Relaxed surfaces of CoBe3Zn2 (R-3m)

Miller indices refer to the conventional cell with roughly a = 4.4 Å, c = 10.8 Å. A slab's termination, or an adsorbate's site, needn't be the most stable one. Unless it was free, the lattice is the bulk crystal's, which may come from another functional.

A (0001) slab (6 Be, 2 Co and 4 Zn atoms), relaxed in RPBE with the first 6 atoms held:
12
Lattice="4.4656 0 0 -2.2328 3.8673 0 0 0 19.9728" pbc="T T F"
Be -1.086 1.951 5.868
Be 1.086 1.951 5.868
Be 0 3.832 5.868
Zn 0 0 7.155
Co 2.233 1.289 7.597
Zn 0 2.578 8.039
Be 1.107 0.639 9.392
Be 3.359 0.639 9.392
Be 2.233 2.589 9.392
Zn 0 2.578 11.021
Co 0 0 11.147
Zn 2.233 1.289 11.595

A (0001) slab (6 Be, 2 Co and 4 Zn atoms), relaxed in RPBE with the first 6 atoms held:
12
Lattice="4.4656 0 0 -2.2328 3.8673 0 0 0 19.9728" pbc="T T F"
Zn 2.233 1.289 5.838
Co 0 0 6.291
Zn 0 2.578 6.429
Be 1.116 0.645 8.039
Be 3.349 0.645 8.039
Be 2.233 2.578 8.039
Zn 0 2.578 9.368
Co 2.233 1.289 9.772
Zn 0 0 10.549
Be -1.089 1.95 11.561
Be 1.089 1.95 11.561
Be 0 3.835 11.561

A (0001) slab with Cl added as an adsorbate (18 Be, 1 Cl, 6 Co and 12 Zn atoms), relaxed in RPBE with the first 18 atoms held:
37
Lattice="0 7.7347 0 -6.6984 3.8673 0 0 0 19.9728" pbc="T T F"
Zn -2.233 1.289 5.838
Zn -4.466 5.156 5.838
Zn 0 5.156 5.838
Co 0 0 6.291
Co -2.233 3.867 6.291
Co -4.466 7.735 6.291
Zn -4.466 2.578 6.429
Zn 0 2.578 6.429
Zn -2.233 6.446 6.429
Be -1.116 0.645 8.039
Be -2.233 2.578 8.039
Be -5.582 4.512 8.039
Be -3.349 4.512 8.039
Be -1.116 4.512 8.039
Be -4.466 6.446 8.039
Be 0 6.446 8.039
Be -5.582 8.379 8.039
Be -3.349 8.379 8.039
Zn -4.466 2.58 9.377
Zn -6.697 6.445 9.377
Zn -2.234 6.445 9.377
Co -2.233 1.289 9.751
Co -4.466 5.156 9.806
Co 0 5.156 9.751
Zn -6.674 3.882 10.554
Zn -2.258 3.882 10.554
Zn -4.466 7.706 10.554
Be -1.113 1.964 11.544
Be -0.025 3.85 11.544
Be -1.12 5.831 11.544
Be -2.208 7.717 11.544
Be -5.554 9.656 11.544
Be -3.377 9.656 11.544
Be -4.466 3.846 11.685
Be -5.6 5.811 11.685
Be -3.331 5.811 11.685
Cl -4.466 5.156 13.43

A (0001) slab with Cl added as an adsorbate (18 Be, 1 Cl, 6 Co and 12 Zn atoms), relaxed in RPBE with the first 18 atoms held:
37
Lattice="0 7.7347 0 -6.6984 3.8673 0 0 0 19.9728" pbc="T T F"
Zn -2.233 1.289 5.838
Zn -4.466 5.156 5.838
Zn 0 5.156 5.838
Co 0 0 6.291
Co -2.233 3.867 6.291
Co -4.466 7.735 6.291
Zn -4.466 2.578 6.429
Zn 0 2.578 6.429
Zn -2.233 6.446 6.429
Be -1.116 0.645 8.039
Be -2.233 2.578 8.039
Be -5.582 4.512 8.039
Be -3.349 4.512 8.039
Be -1.116 4.512 8.039
Be -4.466 6.446 8.039
Be 0 6.446 8.039
Be -5.582 8.379 8.039
Be -3.349 8.379 8.039
Zn 0 2.578 9.358
Zn -2.233 6.446 9.358
Zn -4.466 2.578 9.456
Co -2.212 1.277 9.767
Co -0.021 5.144 9.767
Co -4.466 5.181 9.767
Zn -6.684 3.859 10.52
Zn -2.247 3.859 10.52
Zn -4.466 7.751 10.52
Be -1.054 1.92 11.547
Be -0.043 3.82 11.547
Be -1.179 5.787 11.547
Be -5.601 5.862 11.547
Be -3.33 5.862 11.547
Be -2.189 7.688 11.547
Be -3.305 1.908 11.584
Be -4.466 3.918 11.584
Be -5.626 9.643 11.584
Cl -4.466 2.578 13.272

A (0001) slab with OH added as an adsorbate (18 Be, 6 Co, 1 H, 1 O and 12 Zn atoms), relaxed in RPBE with the first 18 atoms held:
38
Lattice="0 7.7347 0 -6.6984 3.8673 0 0 0 19.9728" pbc="T T F"
Zn -2.233 1.289 5.838
Zn -4.466 5.156 5.838
Zn 0 5.156 5.838
Co 0 0 6.291
Co -2.233 3.867 6.291
Co -4.466 7.735 6.291
Zn -4.466 2.578 6.429
Zn 0 2.578 6.429
Zn -2.233 6.446 6.429
Be -1.116 0.645 8.039
Be -2.233 2.578 8.039
Be -5.582 4.512 8.039
Be -3.349 4.512 8.039
Be -1.116 4.512 8.039
Be -4.466 6.446 8.039
Be 0 6.446 8.039
Be -5.582 8.379 8.039
Be -3.349 8.379 8.039
Zn -0.001 2.579 9.387
Zn -2.231 6.446 9.387
Zn -4.466 10.311 9.387
Co -2.233 1.289 9.754
Co -4.466 5.156 9.788
Co 0 5.156 9.754
Zn -6.676 3.88 10.538
Zn -2.255 3.88 10.538
Zn -4.466 7.709 10.538
Be -1.112 1.961 11.563
Be -0.022 3.85 11.563
Be -1.12 5.828 11.563
Be -2.211 7.718 11.563
Be -5.557 9.658 11.563
Be -3.375 9.658 11.563
Be -4.466 3.856 11.71
Be -5.592 5.807 11.71
Be -3.34 5.807 11.71
O -4.465 5.156 12.833
H -4.465 5.157 13.806

A (0001) slab with OH added as an adsorbate (18 Be, 6 Co, 1 H, 1 O and 12 Zn atoms), relaxed in RPBE with the first 18 atoms held:
38
Lattice="0 7.7347 0 -6.6984 3.8673 0 0 0 19.9728" pbc="T T F"
Zn -2.233 1.289 5.838
Zn -4.466 5.156 5.838
Zn 0 5.156 5.838
Co 0 0 6.291
Co -2.233 3.867 6.291
Co -4.466 7.735 6.291
Zn -4.466 2.578 6.429
Zn 0 2.578 6.429
Zn -2.233 6.446 6.429
Be -1.116 0.645 8.039
Be -2.233 2.578 8.039
Be -5.582 4.512 8.039
Be -3.349 4.512 8.039
Be -1.116 4.512 8.039
Be -4.466 6.446 8.039
Be 0 6.446 8.039
Be -5.582 8.379 8.039
Be -3.349 8.379 8.039
Zn -4.466 2.578 9.402
Zn 0 2.578 9.381
Zn -2.233 6.445 9.381
Co -2.223 1.284 9.779
Co -4.466 5.168 9.779
Co -0.01 5.151 9.779
Zn -6.694 3.865 10.492
Zn -2.237 3.865 10.492
Zn -4.466 7.74 10.492
Be -3.274 1.89 11.604
Be -1.05 1.912 11.577
Be -0.052 3.821 11.577
Be -4.466 3.954 11.604
Be -1.183 5.779 11.577
Be -5.596 5.869 11.577
Be -3.335 5.869 11.577
Be -2.181 7.688 11.577
Be -5.657 9.625 11.604
O -4.466 2.578 12.603
H -4.466 2.578 13.576
